Relaxed surfaces of Mg8Te32PbBi15 (Cm)

Miller indices refer to the conventional cell with roughly a = 15.1 Å, b = 17.4 Å, c = 13.9 Å, beta = 100.4°. A slab's termination, or an adsorbate's site, needn't be the most stable one. Unless it was free, the lattice is the bulk crystal's, which may come from another functional.

A (001) slab (15 Bi, 8 Mg, 1 Pb and 32 Te atoms), relaxed in RPBE with the first 24 atoms held:
56
Lattice="11.4831 0 0 -1.6387 11.3655 0 0 0 25.5094" pbc="T T F"
Te 9.017 0.507 11.188
Te 1.643 1.897 11.157
Te 5.74 3.308 11.16
Te 9.841 4.739 11.158
Te 2.455 6.154 11.16
Te 6.536 7.547 11.183
Te -0.785 8.997 11.188
Te 3.286 10.417 11.158
Mg 4.109 1.424 12.763
Mg 8.203 2.839 12.765
Mg 0.823 4.27 12.763
Mg 4.919 5.679 12.757
Mg 9.022 7.106 12.753
Mg 1.639 8.525 12.765
Mg 5.746 9.944 12.753
Mg 9.838 11.358 12.761
Te 6.56 0.942 14.407
Te 10.673 2.374 14.399
Te 3.284 3.792 14.4
Te 7.384 5.204 14.406
Te -0.004 6.627 14.407
Te 4.097 8.051 14.406
Te 8.199 9.466 14.398
Te 0.826 10.902 14.399
Te 0.057 0.066 7.122
Te 9.049 7.013 7.125
Te 5.65 9.958 7.125
Te 4.105 1.436 7.201
Te 8.203 2.823 7.185
Te 0.835 4.268 7.201
Te 4.923 5.684 7.19
Te 1.623 8.522 7.185
Bi 6.569 0.917 8.941
Bi 10.677 2.34 8.934
Bi 7.407 5.218 8.935
Bi -0.03 6.632 8.941
Bi 4.108 8.076 8.935
Pb 8.2 9.467 8.904
Bi 0.792 10.901 8.934
Bi 3.291 3.799 8.979
Bi 9.022 0.472 16.585
Bi 1.643 1.897 16.587
Bi 5.741 3.312 16.589
Bi 9.844 4.733 16.584
Bi 2.459 6.155 16.589
Bi 6.561 7.574 16.586
Bi -0.82 8.997 16.585
Bi 3.28 10.419 16.584
Te 0 0 18.356
Te 4.1 1.419 18.364
Te 8.201 2.839 18.36
Te 0.819 4.261 18.364
Te 4.92 5.681 18.36
Te 9.023 7.104 18.355
Te 1.639 8.522 18.36
Te 5.744 9.945 18.355

A (001) slab with CO added as an adsorbate (15 Bi, 1 C, 8 Mg, 1 O, 1 Pb and 32 Te atoms), relaxed in RPBE with the first 40 atoms held:
58
Lattice="11.4831 0 0 -1.6387 11.3655 0 0 0 25.5094" pbc="T T F"
Te 0 0 5.904
Te 4.1 1.419 5.896
Te 8.201 2.839 5.9
Te 0.819 4.261 5.896
Te 4.92 5.681 5.899
Te 9.023 7.104 5.904
Te 1.639 8.522 5.9
Te 5.744 9.945 5.904
Bi 9.022 0.472 7.674
Bi 1.643 1.897 7.673
Bi 5.741 3.312 7.67
Bi 9.844 4.733 7.675
Bi 2.459 6.155 7.67
Bi 6.561 7.574 7.674
Bi -0.82 8.997 7.674
Bi 3.28 10.419 7.675
Te 6.56 0.942 9.852
Te 10.673 2.374 9.86
Te 3.284 3.792 9.86
Te 7.384 5.204 9.854
Te -0.004 6.627 9.852
Te 4.097 8.051 9.854
Te 8.199 9.466 9.861
Te 0.826 10.902 9.86
Mg 4.109 1.424 11.496
Mg 8.203 2.839 11.494
Mg 0.823 4.27 11.496
Mg 4.919 5.679 11.503
Mg 9.022 7.106 11.507
Mg 1.639 8.525 11.494
Mg 5.746 9.944 11.507
Mg 9.838 11.358 11.499
Te 9.017 0.507 13.071
Te 1.643 1.897 13.103
Te 5.74 3.308 13.1
Te 9.841 4.739 13.102
Te 2.455 6.154 13.1
Te 6.536 7.547 13.076
Te -0.785 8.997 13.071
Te 3.286 10.417 13.102
Bi 6.574 0.915 15.317
Bi 10.677 2.341 15.324
Bi 3.293 3.803 15.279
Bi 7.41 5.226 15.324
Bi -0.031 6.635 15.317
Bi 4.117 8.08 15.325
Pb 8.201 9.467 15.348
Bi 0.793 10.901 15.324
Te 0.058 0.068 17.133
Te 4.108 1.437 17.051
Te 8.203 2.827 17.071
Te 0.836 4.272 17.056
Te 4.926 5.688 17.07
Te 9.052 7.018 17.133
Te 1.629 8.522 17.07
Te 5.656 9.961 17.138
C 5.556 9.962 21.947
O 4.488 10.206 22.259

A (001) slab with CO2H added as an adsorbate (15 Bi, 1 C, 1 H, 8 Mg, 2 O, 1 Pb and 32 Te atoms), relaxed in RPBE with the first 40 atoms held:
60
Lattice="11.4831 0 0 -1.6387 11.3655 0 0 0 25.5094" pbc="T T F"
Te 0 0 5.904
Te 4.1 1.419 5.896
Te 8.201 2.839 5.9
Te 0.819 4.261 5.896
Te 4.92 5.681 5.899
Te 9.023 7.104 5.904
Te 1.639 8.522 5.9
Te 5.744 9.945 5.904
Bi 9.022 0.472 7.674
Bi 1.643 1.897 7.673
Bi 5.741 3.312 7.67
Bi 9.844 4.733 7.675
Bi 2.459 6.155 7.67
Bi 6.561 7.574 7.674
Bi -0.82 8.997 7.674
Bi 3.28 10.419 7.675
Te 6.56 0.942 9.852
Te 10.673 2.374 9.86
Te 3.284 3.792 9.86
Te 7.384 5.204 9.854
Te -0.004 6.627 9.852
Te 4.097 8.051 9.854
Te 8.199 9.466 9.861
Te 0.826 10.902 9.86
Mg 4.109 1.424 11.496
Mg 8.203 2.839 11.494
Mg 0.823 4.27 11.496
Mg 4.919 5.679 11.503
Mg 9.022 7.106 11.507
Mg 1.639 8.525 11.494
Mg 5.746 9.944 11.507
Mg 9.838 11.358 11.499
Te 9.017 0.507 13.071
Te 1.643 1.897 13.103
Te 5.74 3.308 13.1
Te 9.841 4.739 13.102
Te 2.455 6.154 13.1
Te 6.536 7.547 13.076
Te -0.785 8.997 13.071
Te 3.286 10.417 13.102
Bi 6.543 1.053 15.221
Pb 8.414 9.454 15.236
Bi 10.685 2.317 15.325
Bi 3.262 3.78 15.305
Bi 7.389 5.289 15.311
Bi 3.968 7.962 15.258
Bi 0.824 10.905 15.331
Bi -0.062 6.58 15.354
Te 5.703 9.958 17.049
Te 0.093 0.06 17.137
Te 4.118 1.445 17.052
Te 8.197 2.836 17.059
Te 0.832 4.248 17.083
Te 4.899 5.684 17.064
Te 9.048 7.02 17.144
Te 1.596 8.504 17.079
H 7.354 0.705 18.977
C 5.025 10.29 19.198
O 6.959 0.145 19.68
O 4.502 9.418 19.829

A (001) slab with CO2H added as an adsorbate (15 Bi, 1 C, 1 H, 8 Mg, 2 O, 1 Pb and 32 Te atoms), relaxed in RPBE with the first 40 atoms held:
60
Lattice="11.4831 0 0 -1.6387 11.3655 0 0 0 25.5094" pbc="T T F"
Te 0.057 0.066 5.872
Te 8.203 2.823 5.935
Te 4.923 5.684 5.94
Te 9.049 7.013 5.875
Te 1.623 8.522 5.935
Te 5.65 9.958 5.875
Te 4.105 1.436 5.951
Te 0.835 4.268 5.951
Bi 6.569 0.917 7.691
Bi 10.677 2.34 7.684
Bi 3.291 3.799 7.729
Bi 7.407 5.218 7.685
Bi -0.03 6.632 7.691
Bi 4.108 8.076 7.685
Pb 8.2 9.467 7.654
Bi 0.792 10.901 7.684
Te 9.017 0.507 9.938
Te 1.643 1.897 9.907
Te 5.74 3.308 9.91
Te 9.841 4.739 9.908
Te 2.455 6.154 9.91
Te 6.536 7.547 9.933
Te -0.785 8.997 9.938
Te 3.286 10.417 9.908
Mg 4.109 1.424 11.513
Mg 8.203 2.839 11.515
Mg 0.823 4.27 11.513
Mg 4.919 5.679 11.507
Mg 9.022 7.106 11.503
Mg 1.639 8.525 11.515
Mg 5.746 9.944 11.503
Mg 9.838 11.358 11.511
Te 10.673 2.374 13.149
Te 3.284 3.792 13.15
Te 8.199 9.466 13.148
Te 0.826 10.902 13.149
Te 6.56 0.942 13.157
Te 7.384 5.204 13.156
Te -0.004 6.627 13.157
Te 4.097 8.051 13.156
Bi 1.712 1.688 15.237
Bi 9.666 4.758 15.244
Bi 9.054 0.494 15.315
Bi 5.702 3.31 15.341
Bi 2.535 6.264 15.264
Bi -0.848 8.943 15.332
Bi 3.37 10.454 15.336
Bi 6.559 7.619 15.351
Te 0.829 4.269 17.017
Te 4.111 1.397 17.115
Te 8.179 2.844 17.098
Te 4.925 5.703 17.105
Te 8.996 7.099 17.113
Te 1.645 8.537 17.102
Te 5.773 9.968 17.125
Te -1.624 11.336 17.095
H 1.22 6.417 18.911
C 0.835 4.566 19.284
O 1.081 5.821 19.684
O 0.627 3.64 20.013
